Relaxed structures from a DFT study of self-trapped holes (a peroxide at charge +2) in amorphous In-Ga oxide (In:Ga = 1:2)

They can include metastable forms and reference structures, such as a clean host or a free molecule. Learned potentials proposed many of the starting structures, and made any amorphous part.

A periodic cell (Ga48In24O108, charge +2), relaxed in r2SCAN:
180
Lattice="13.1812 0 0 0 13.1812 0 0 0 13.1812" pbc="T T T"
O 5.933 10.754 0.063
O 8.078 8.616 0.198
In 1.296 8.718 0.185
In 3.764 10.86 0.245
Ga 8.225 0.598 0.314
O 2.879 4.474 0.439
O 1.604 1.889 0.526
O 7.916 5.301 0.734
In 11.998 6.488 0.994
O 5.274 7.33 0.982
Ga 9.72 8.732 0.961
O 8.547 12.088 0.955
Ga 4.863 0.605 1.063
O 8.695 2.194 1.102
In 6.941 3.442 1.138
O 3.299 12.764 1.111
O 1.694 10.555 1.416
Ga 10.506 11.828 1.436
Ga 6.912 11.344 1.536
In 7.266 7.136 1.591
O 4.752 2.355 1.678
Ga 0.756 12.121 1.656
In 10.729 2.219 1.878
O 12.305 11.349 2.046
O 9.377 7.352 2.141
O 2.204 8.047 2.061
Ga 2.418 4.814 2.169
O 12.553 8.068 2.22
O 10.112 10.085 2.183
Ga 1.271 2 2.316
O 12.756 2.789 2.347
O 0.651 5.563 2.35
O 4.205 10.085 2.29
O 11.083 5.071 2.433
O 5.748 12.602 2.355
O 10.453 0.182 2.473
O 7.324 9.992 2.64
In 4.326 7.773 2.795
O 1.07 0.266 2.952
Ga 12.124 9.762 2.964
Ga 2.376 9.926 3.122
O 2.375 3.212 3.174
O 6.623 3.596 3.166
Ga 12.639 4.397 3.216
O 3.529 5.794 3.233
Ga 0.889 7.495 3.224
Ga 9.948 6.141 3.426
O 6.29 7.392 3.444
Ga 4.644 11.495 3.417
In 4.707 2.759 3.688
Ga 8.776 10.189 3.681
O 10.229 2.417 3.929
O 0.651 9.524 3.906
Ga 9.605 0.421 4.125
O 2.88 11.607 4.074
O 7.907 1.147 4.215
O 8.362 5.715 4.203
O 3.37 8.838 4.364
In 8.17 3.403 4.491
O 11.226 9.91 4.574
O 8.88 11.772 4.604
Ga 1.692 12.893 4.638
O 11.052 6.893 4.667
O 1.194 6.716 4.837
Ga 7.499 7.254 4.761
O 5.862 11.47 4.792
Ga 6.675 0.008 4.884
O 5.034 0.953 4.856
O 8.716 8.735 4.9
O 12.432 4.369 5.031
In 2.93 5.444 5.22
O 4.436 3.965 5.318
Ga 10.536 8.453 5.502
O 0.229 12.172 5.534
O 12.724 1.829 5.642
Ga 11.2 2.994 5.564
O 2.36 1.052 5.716
O 10.374 0.355 5.857
O 9.651 4.01 5.863
In 12.663 6.271 5.901
In 12.993 10.142 5.895
Ga 3.144 8.723 6.142
Ga 12.163 0.148 6.219
O 7.214 3.25 6.433
Ga 4.024 0.762 6.485
O 3.675 6.954 6.455
O 6.794 7.421 6.496
O 12.168 8.319 6.535
O 1.846 4.457 6.698
O 7.213 12.759 6.716
In 1.125 2.506 6.825
Ga 5.456 3.592 6.793
O 1.678 9.608 6.791
In 5.684 11.044 6.8
In 9.241 11.927 6.77
O 11.123 11.026 7.148
O 9.63 8.063 7.177
O 4.575 9.338 7.206
Ga 8.879 3.372 7.424
Ga 5.262 6.751 7.351
O 4.958 1.981 7.498
O 4.357 12.442 7.494
O 10.901 2.784 7.586
Ga 7.843 8.462 7.656
O 5.147 4.992 7.916
O 13.155 6.393 7.918
O 7.483 10.28 7.893
O 12.203 0.377 8.053
O 10.406 7.257 8.113
O 8.751 1.649 8.167
In 6.738 1.069 8.256
Ga 1.234 5.124 8.337
Ga 12.271 7.974 8.436
O 2.037 1.58 8.475
Ga 10.471 1.059 8.62
O 0.228 3.577 8.573
Ga 1.518 10.024 8.625
O 12.873 9.754 8.746
O 8.513 4.585 8.799
O 1.869 11.795 8.91
Ga 11.676 3.57 9.046
Ga 11.489 11.13 8.997
O 5.211 7.361 9.109
O 7.987 7.477 9.13
Ga 4.324 8.964 9.089
O 9.885 12.444 9.058
In 0.645 0.214 9.368
Ga 9.414 6.14 9.372
O 2.617 8.974 9.556
Ga 6.919 11.089 9.609
O 11.003 5.124 9.707
O 2.297 5.647 9.655
O 5.168 10.508 9.676
In 3.78 12.129 9.688
O 6.606 2.49 9.837
O 6.68 12.862 9.808
In 4.374 5.28 9.906
O 4.239 0.923 9.973
Ga 2.854 2.104 10.068
O 11.107 2.093 10.144
Ga 7.535 3.943 10.289
O 12.078 7.654 10.287
O 10.646 10.161 10.409
O 12.424 12.199 10.371
O 6.346 5.297 10.623
Ga 6.967 7.001 10.559
O 3.424 3.587 11.01
O 7.931 10.574 11.036
O 1.424 1.265 11.097
In 12.204 5.842 11.237
O 8.766 6.406 11.158
In 9.596 11.888 11.153
In 5.802 1.306 11.318
Ga 11.644 9.011 11.443
O 0.297 4.221 11.518
O 6.037 8.26 11.53
O 8.844 3.619 11.622
Ga 10.04 2.202 11.671
O 3.853 6.293 11.688
O 3.109 11.982 11.717
O 9.04 0.648 11.808
In 2.03 5.363 11.836
O 13.162 9.851 12.146
Ga 12.689 11.638 12.109
Ga 7.01 9.624 12.313
In 0.105 2.372 12.397
Ga 9.133 5.259 12.548
O 3.983 1.387 12.574
O 5.882 3.31 12.565
Ga 4.525 7.693 12.551
Ga 2.399 0.303 12.659
O 0.497 6.781 12.731
O 3.247 8.989 12.671
O 10.947 5.326 12.817
O 10.94 11.739 12.803
O 11.325 2.171 13.007
Ga 4.072 3.207 12.963
O 11.027 8.21 12.999
O 6.431 0.513 13.145
O 0.57 12.753 13.103

A periodic cell (Ga48In24O108, charge +2), relaxed in HSE06:
180
Lattice="13.1812 0 0 0 13.1812 0 0 0 13.1812" pbc="T T T"
O 5.937 10.743 0.06
O 8.073 8.618 0.209
In 1.322 8.729 0.169
In 3.777 10.868 0.244
Ga 8.214 0.597 0.305
O 2.879 4.477 0.439
O 1.574 1.876 0.534
O 7.92 5.31 0.724
In 12.018 6.51 0.98
O 5.266 7.327 0.984
Ga 9.712 8.73 0.977
O 8.54 12.094 0.951
Ga 4.861 0.612 1.067
O 8.698 2.187 1.095
In 6.967 3.45 1.133
O 3.309 12.763 1.102
O 1.699 10.555 1.417
Ga 10.505 11.821 1.432
Ga 6.911 11.346 1.529
In 7.256 7.134 1.582
O 4.75 2.349 1.697
Ga 0.754 12.114 1.661
In 10.734 2.194 1.867
O 2.201 8.053 2.049
O 12.302 11.342 2.047
Ga 2.417 4.804 2.171
O 9.343 7.37 2.162
O 10.103 10.09 2.186
Ga 1.253 1.997 2.323
O 0.659 5.562 2.34
O 12.538 8.055 2.252
O 4.207 10.087 2.288
O 5.744 12.597 2.346
O 12.74 2.793 2.352
O 11.099 5.13 2.424
O 10.452 0.178 2.461
O 7.318 10.013 2.649
In 4.325 7.766 2.796
O 1.074 0.26 2.959
Ga 12.133 9.759 2.969
Ga 2.383 9.927 3.113
O 2.361 3.209 3.163
O 6.649 3.583 3.154
Ga 12.63 4.412 3.2
O 3.512 5.8 3.238
Ga 0.899 7.486 3.21
Ga 9.952 6.168 3.429
O 6.293 7.387 3.432
Ga 4.652 11.491 3.414
In 4.743 2.755 3.692
Ga 8.769 10.191 3.682
O 10.24 2.421 3.91
O 0.659 9.532 3.899
Ga 9.615 0.43 4.114
O 2.889 11.609 4.068
O 7.922 1.149 4.24
O 8.374 5.72 4.211
O 3.369 8.833 4.352
In 8.179 3.414 4.49
O 11.24 9.909 4.579
O 8.891 11.778 4.593
Ga 1.703 12.887 4.646
O 11.024 6.902 4.704
O 1.187 6.708 4.824
Ga 7.5 7.256 4.752
O 5.857 11.482 4.8
Ga 6.692 0.006 4.9
O 5.058 0.96 4.861
O 8.713 8.743 4.904
O 12.417 4.392 5.012
In 2.93 5.44 5.22
O 4.43 3.948 5.313
Ga 10.527 8.472 5.522
O 0.236 12.175 5.547
Ga 11.212 3.001 5.551
O 2.374 1.032 5.745
O 12.747 1.854 5.666
O 10.411 0.349 5.826
O 9.657 3.986 5.857
In 12.657 6.291 5.883
In 13.003 10.139 5.875
Ga 3.139 8.726 6.13
Ga 12.189 0.172 6.225
O 7.218 3.305 6.413
O 3.679 6.957 6.431
Ga 4.054 0.754 6.483
O 6.784 7.417 6.485
O 12.165 8.335 6.538
O 1.856 4.457 6.7
In 9.264 11.955 6.732
O 7.24 12.731 6.72
In 1.148 2.513 6.842
Ga 5.46 3.59 6.789
O 1.675 9.617 6.778
In 5.686 11.033 6.794
O 9.627 8.082 7.209
O 4.557 9.349 7.197
O 11.073 11.014 7.171
Ga 5.254 6.743 7.342
Ga 8.875 3.353 7.41
O 5.009 1.964 7.49
O 4.391 12.443 7.5
O 10.893 2.772 7.585
Ga 7.825 8.444 7.659
O 5.118 4.987 7.907
O 13.151 6.407 7.893
O 7.418 10.239 7.919
O 12.207 0.367 8.058
O 8.751 1.618 8.118
O 10.386 7.307 8.137
In 6.755 1.032 8.278
Ga 1.22 5.138 8.325
Ga 12.27 7.984 8.436
O 2.012 1.597 8.504
Ga 10.473 1.058 8.629
O 0.211 3.6 8.556
Ga 1.51 10.034 8.613
O 12.867 9.765 8.736
O 8.532 4.55 8.806
O 1.893 11.795 8.919
Ga 11.663 3.573 9.032
Ga 11.474 11.133 9.008
O 5.187 7.358 9.092
O 7.957 7.42 9.105
Ga 4.3 8.961 9.072
O 9.902 12.459 9.101
In 0.654 0.198 9.369
Ga 9.41 6.124 9.36
O 2.592 8.952 9.518
Ga 6.889 11.057 9.616
O 11.013 5.135 9.695
O 2.281 5.628 9.658
O 5.136 10.488 9.7
In 3.796 12.134 9.7
O 6.637 12.827 9.804
O 6.665 2.438 9.87
In 4.354 5.294 9.896
O 4.224 0.931 9.986
Ga 2.839 2.105 10.095
O 11.086 2.11 10.138
Ga 7.54 3.93 10.293
O 12.089 7.655 10.292
O 10.656 10.166 10.433
O 12.452 12.182 10.369
O 6.331 5.274 10.593
Ga 6.964 6.973 10.556
O 3.427 3.594 11.011
O 7.923 10.572 11.037
O 1.407 1.264 11.106
O 8.755 6.388 11.143
In 12.206 5.843 11.228
In 9.589 11.881 11.163
In 5.777 1.313 11.328
O 0.299 4.239 11.543
O 6.054 8.233 11.537
Ga 11.65 9.005 11.454
O 8.851 3.623 11.63
Ga 10.039 2.199 11.675
O 3.841 6.305 11.679
O 3.127 11.994 11.723
O 9.052 0.641 11.818
In 2.031 5.368 11.84
Ga 12.688 11.633 12.109
O 13.158 9.847 12.164
Ga 7.012 9.612 12.312
In 0.109 2.387 12.399
Ga 9.142 5.264 12.543
Ga 4.529 7.691 12.55
O 3.968 1.406 12.584
O 5.881 3.312 12.591
Ga 2.395 0.3 12.668
O 0.506 6.798 12.729
O 3.265 9 12.671
O 10.952 5.364 12.807
O 10.941 11.747 12.801
O 11.333 2.186 13.001
Ga 4.074 3.219 12.969
O 11.022 8.221 13.015
O 6.421 0.521 13.137
O 0.58 12.73 13.108

A periodic cell (Ga48In24O108, charge +1, net moment 1 μB), relaxed in r2SCAN:
180
Lattice="13.1812 0 0 0 13.1812 0 0 0 13.1812" pbc="T T T"
O 5.888 10.766 0.009
O 8.06 8.612 0.208
In 1.288 8.695 0.183
In 3.721 10.858 0.219
Ga 8.219 0.587 0.274
O 2.885 4.497 0.439
O 1.593 1.912 0.52
O 7.864 5.287 0.672
O 5.264 7.341 0.948
O 8.522 12.083 0.933
Ga 4.834 0.609 1.048
In 11.917 6.499 1.04
Ga 9.708 8.723 0.952
O 8.702 2.176 1.069
In 6.944 3.418 1.105
O 3.272 12.762 1.096
O 1.676 10.552 1.405
Ga 10.48 11.801 1.424
Ga 6.862 11.38 1.474
In 7.253 7.1 1.569
O 4.713 2.359 1.671
Ga 0.733 12.115 1.657
In 10.725 2.166 1.892
O 9.415 7.256 2.032
O 12.285 11.313 2.016
O 2.176 8.042 2.062
Ga 2.402 4.819 2.17
O 10.065 10.073 2.178
Ga 1.254 2.013 2.311
O 12.51 8.046 2.285
O 4.183 10.077 2.272
O 5.712 12.614 2.328
O 12.738 2.804 2.355
O 0.644 5.559 2.373
O 10.44 0.137 2.482
O 11.087 5.121 2.531
O 7.205 10.018 2.583
In 4.302 7.782 2.764
O 1.067 0.275 2.925
Ga 12.116 9.76 2.995
O 6.635 3.538 3.133
Ga 2.367 9.936 3.122
O 2.365 3.215 3.17
O 3.49 5.817 3.242
Ga 0.881 7.477 3.245
Ga 12.636 4.402 3.261
O 6.247 7.348 3.407
Ga 4.655 11.479 3.402
Ga 9.92 6.206 3.487
Ga 8.668 10.171 3.602
In 4.714 2.745 3.69
O 10.238 2.356 3.936
O 0.659 9.519 3.907
O 2.894 11.622 4.048
Ga 9.613 0.361 4.165
O 7.919 1.11 4.207
O 8.312 5.68 4.159
O 3.36 8.841 4.367
In 8.177 3.364 4.468
O 8.733 8.593 4.583
O 11.262 9.973 4.604
O 8.865 11.709 4.578
Ga 1.715 12.924 4.612
Ga 7.458 7.227 4.725
O 10.908 6.976 4.81
O 5.856 11.469 4.79
Ga 6.695 -0.001 4.932
O 5.055 0.962 4.881
O 1.135 6.71 4.876
O 12.433 4.371 5.082
In 2.919 5.442 5.231
O 4.487 4.003 5.289
O 0.299 12.178 5.487
O 12.671 1.74 5.639
Ga 11.208 2.957 5.565
Ga 10.411 8.629 5.58
O 2.376 1.098 5.68
O 9.648 3.984 5.819
O 10.345 0.247 5.909
In 12.544 6.33 5.927
In 13.027 10.146 5.9
Ga 3.131 8.704 6.149
Ga 12.152 13.172 6.314
O 7.226 3.213 6.424
O 3.738 6.954 6.435
Ga 4.012 0.806 6.499
O 6.869 7.526 6.483
O 12.033 8.383 6.633
O 1.926 4.371 6.702
In 9.336 11.679 6.737
O 7.232 12.726 6.729
In 1.056 2.458 6.814
Ga 5.476 3.612 6.782
O 1.641 9.53 6.822
In 5.627 11.084 6.803
O 9.425 9.494 6.968
O 11.581 11.332 7.146
O 4.502 9.385 7.235
Ga 5.344 6.806 7.324
Ga 8.897 3.372 7.407
O 4.959 2.013 7.509
O 4.311 12.479 7.514
O 10.868 2.819 7.578
Ga 7.924 8.685 7.623
O 5.216 5.041 7.892
O 0.129 6.461 7.863
O 12.266 0.604 8.081
O 10.661 6.753 8.05
O 7.136 10.303 8.092
In 6.755 1.061 8.238
O 8.749 1.675 8.232
Ga 1.28 5.105 8.287
O 2.03 1.563 8.464
O 0.234 3.59 8.543
Ga 12.257 7.892 8.48
Ga 10.461 1.034 8.582
Ga 1.502 9.937 8.66
O 8.514 4.585 8.774
O 12.878 9.645 8.893
O 1.801 11.735 8.898
Ga 11.7 3.508 9.049
O 8.148 7.54 8.999
Ga 11.587 11.088 9.018
O 9.931 12.375 8.969
O 5.32 7.429 9.084
Ga 4.331 8.993 9.111
Ga 9.45 6.112 9.337
In 0.638 0.207 9.379
O 2.616 8.867 9.549
O 2.338 5.594 9.626
Ga 6.757 11.134 9.729
In 3.68 12.152 9.693
O 6.548 2.526 9.803
O 11.023 5.035 9.769
In 4.407 5.252 9.886
O 5.015 10.536 9.878
O 6.644 12.923 9.864
O 4.189 0.926 9.984
Ga 2.823 2.122 10.056
O 11.101 2.061 10.149
Ga 7.527 3.949 10.246
O 12.018 7.594 10.328
Ga 6.985 7.068 10.377
O 10.647 10.143 10.39
O 12.417 12.194 10.387
O 6.382 5.348 10.565
O 3.422 3.583 11.015
O 1.398 1.277 11.095
O 8.773 6.428 11.091
O 7.899 10.608 11.061
In 9.594 11.874 11.09
In 5.777 1.322 11.293
In 12.198 5.809 11.3
Ga 11.648 9 11.436
O 0.311 4.205 11.524
O 6.072 8.252 11.488
O 8.824 3.62 11.595
O 3.861 6.299 11.643
Ga 10.022 2.203 11.659
O 2.992 11.983 11.718
O 9.04 0.633 11.771
In 2.045 5.356 11.815
O 13.161 9.846 12.146
Ga 12.67 11.63 12.128
Ga 7 9.613 12.318
In 0.076 2.359 12.398
O 5.858 3.315 12.547
Ga 9.092 5.281 12.498
Ga 4.546 7.695 12.502
O 3.965 1.382 12.572
Ga 2.364 0.317 12.667
O 3.24 8.969 12.662
O 10.9 5.315 12.848
O 0.479 6.759 12.757
O 10.908 11.718 12.785
O 11.301 2.165 13.01
Ga 4.054 3.2 12.979
O 11.032 8.224 13.004
O 6.418 0.535 13.135
O 0.516 12.782 13.119

A periodic cell (Ga48In24O108, charge +1, net moment 1 μB), relaxed in HSE06:
180
Lattice="13.1812 0 0 0 13.1812 0 0 0 13.1812" pbc="T T T"
O 5.894 10.755 0.009
O 8.055 8.619 0.216
In 1.312 8.705 0.171
In 3.733 10.867 0.222
Ga 8.208 0.583 0.263
O 2.886 4.499 0.442
O 1.562 1.899 0.529
O 7.871 5.296 0.671
O 5.255 7.339 0.947
O 8.515 12.089 0.93
In 11.953 6.515 1.023
Ga 9.702 8.717 0.96
Ga 4.832 0.616 1.055
O 8.705 2.165 1.061
In 6.973 3.428 1.104
O 3.281 12.763 1.089
O 1.681 10.553 1.41
Ga 10.478 11.794 1.421
Ga 6.862 11.38 1.471
In 7.242 7.104 1.557
O 4.706 2.352 1.694
Ga 0.732 12.11 1.663
In 10.724 2.139 1.887
O 12.284 11.31 2.018
O 9.372 7.279 2.054
O 2.177 8.046 2.051
Ga 2.398 4.811 2.175
O 10.058 10.077 2.172
Ga 1.234 2.011 2.32
O 12.504 8.041 2.304
O 4.185 10.08 2.273
O 5.707 12.608 2.319
O 12.718 2.804 2.356
O 0.646 5.559 2.362
O 10.434 0.129 2.48
O 11.102 5.177 2.516
O 7.203 10.04 2.597
In 4.301 7.774 2.765
O 1.071 0.27 2.933
Ga 12.13 9.761 2.997
O 6.663 3.522 3.125
Ga 2.375 9.939 3.118
O 2.342 3.215 3.162
Ga 12.624 4.413 3.242
O 3.474 5.82 3.249
Ga 0.89 7.479 3.234
O 6.249 7.34 3.395
Ga 4.664 11.476 3.403
Ga 9.922 6.23 3.484
Ga 8.671 10.169 3.602
In 4.753 2.739 3.697
O 10.245 2.356 3.925
O 0.666 9.525 3.904
O 2.901 11.625 4.044
Ga 9.619 0.361 4.165
O 7.931 1.109 4.237
O 8.328 5.683 4.171
O 3.359 8.836 4.354
In 8.188 3.372 4.471
O 8.73 8.599 4.59
O 11.271 9.965 4.602
O 8.881 11.704 4.579
Ga 1.722 12.919 4.622
Ga 7.461 7.227 4.715
O 10.893 6.979 4.831
O 5.849 11.483 4.801
O 5.076 0.969 4.889
O 1.136 6.707 4.861
Ga 6.709 13.179 4.956
O 12.415 4.388 5.059
In 2.92 5.439 5.234
O 4.472 3.98 5.289
O 0.304 12.182 5.501
Ga 11.219 2.961 5.56
Ga 10.413 8.636 5.585
O 2.388 1.078 5.708
O 12.686 1.757 5.67
O 9.655 3.961 5.821
O 10.367 0.233 5.894
In 12.552 6.345 5.9
In 13.025 10.151 5.894
Ga 3.128 8.71 6.135
Ga 12.164 0.001 6.324
O 7.228 3.272 6.405
O 3.739 6.959 6.415
Ga 4.037 0.799 6.5
O 6.862 7.518 6.474
O 12.045 8.393 6.629
O 1.91 4.381 6.698
In 9.366 11.672 6.714
O 7.249 12.702 6.741
In 1.076 2.463 6.828
Ga 5.478 3.611 6.781
O 1.643 9.545 6.809
In 5.632 11.081 6.804
O 9.409 9.494 6.964
O 4.495 9.393 7.217
O 11.573 11.328 7.151
Ga 5.337 6.801 7.314
Ga 8.89 3.359 7.401
O 5.006 1.997 7.503
O 4.335 12.48 7.521
O 10.859 2.805 7.582
Ga 7.915 8.671 7.622
O 5.179 5.04 7.883
O 0.078 6.44 7.851
O 12.265 0.584 8.096
O 10.617 6.807 8.069
O 7.104 10.269 8.1
O 8.743 1.652 8.189
In 6.766 1.029 8.263
Ga 1.254 5.109 8.283
O 2.014 1.585 8.491
O 0.215 3.596 8.537
Ga 12.271 7.911 8.473
Ga 10.458 1.032 8.588
Ga 1.508 9.957 8.645
O 8.518 4.555 8.787
O 12.888 9.657 8.885
O 1.822 11.748 8.912
Ga 11.682 3.509 9.045
O 8.135 7.513 8.989
Ga 11.592 11.099 9.025
O 9.941 12.377 8.99
O 5.307 7.43 9.069
Ga 4.326 8.997 9.087
In 0.646 0.207 9.383
Ga 9.443 6.082 9.352
O 2.613 8.871 9.516
O 2.312 5.583 9.626
Ga 6.75 11.115 9.728
In 3.695 12.157 9.707
O 6.593 2.482 9.839
O 11.025 5.035 9.772
In 4.38 5.269 9.876
O 5.005 10.529 9.873
O 6.609 12.899 9.867
O 4.174 0.931 10
Ga 2.811 2.127 10.083
O 11.076 2.065 10.144
Ga 7.522 3.94 10.262
O 12.038 7.597 10.324
Ga 6.971 7.051 10.364
O 10.667 10.15 10.404
O 12.446 12.185 10.388
O 6.358 5.333 10.533
O 3.426 3.595 11.015
O 1.383 1.282 11.106
O 8.748 6.407 11.088
O 7.898 10.609 11.059
In 9.597 11.865 11.095
In 5.755 1.32 11.304
In 12.197 5.809 11.286
Ga 11.657 8.993 11.443
O 6.08 8.236 11.489
O 8.826 3.621 11.607
O 0.313 4.222 11.554
O 3.841 6.316 11.63
Ga 10.02 2.198 11.663
O 3.018 11.997 11.727
O 9.051 0.622 11.777
In 2.046 5.356 11.82
Ga 12.672 11.625 12.13
O 13.158 9.841 12.163
Ga 7.002 9.606 12.312
In 0.077 2.375 12.405
Ga 9.103 5.282 12.5
Ga 4.546 7.697 12.5
O 3.952 1.403 12.585
O 5.861 3.317 12.579
Ga 2.361 0.317 12.677
O 3.253 8.983 12.664
O 10.907 5.356 12.84
O 0.487 6.778 12.752
O 10.91 11.725 12.784
O 11.306 2.175 13.007
Ga 4.062 3.212 12.994
O 11.027 8.23 13.012
O 6.407 0.54 13.129
O 0.528 12.758 13.123
